Relaxed crystal structures

In2GeTe (I-42d), relaxed in HSEsol:
{"group": "I-42d", "cell": {"a": 6.319, "c": 12.673}, "sites": [["In", "8d", 0.2072, 0.25, 0.125], ["Ge", "4a", 0, 0, 0], ["Te", "4b", 0, 0, 0.5]]}

KInSe2 (I-42d), relaxed in HSE06+D3:
{"group": "I-42d", "cell": {"a": 7.478, "c": 8.674}, "sites": [["K", "4a", 0, 0, 0], ["In", "4b", 0, 0, 0.5], ["Se", "8d", 0.315, 0.25, 0.125]]}

KInSe2 (Fdd2), relaxed in HSE06+D3:
{"group": "Fdd2", "cell": {"a": 11.069, "b": 9.494, "c": 9.148}, "sites": [["K", "8a", 0, 0, 0.035], ["In", "8a", 0, 0, 0.4794], ["Se", "16b", 0.2838, 0.9768, 0.0774]]}

InGaN2 (I-42d), relaxed in HSE06+D3:
{"group": "I-42d", "cell": {"a": 4.725, "c": 9.284}, "sites": [["In", "4a", 0, 0, 0], ["Ga", "4b", 0, 0, 0.5], ["N", "8d", 0.2848, 0.25, 0.125]]}

GaAlN2 (I-42d), relaxed in HSE06+D3:
{"group": "I-42d", "cell": {"a": 4.396, "c": 8.801}, "sites": [["Al", "4a", 0, 0, 0], ["Ga", "4b", 0, 0, 0.5], ["N", "8d", 0.2376, 0.25, 0.125]]}

AgInS2 (I-42d), relaxed in HSE06+D3:
{"group": "I-42d", "cell": {"a": 5.83, "c": 11.169}, "sites": [["Ag", "4a", 0, 0, 0], ["In", "4b", 0, 0, 0.5], ["S", "8d", 0.2619, 0.25, 0.125]]}
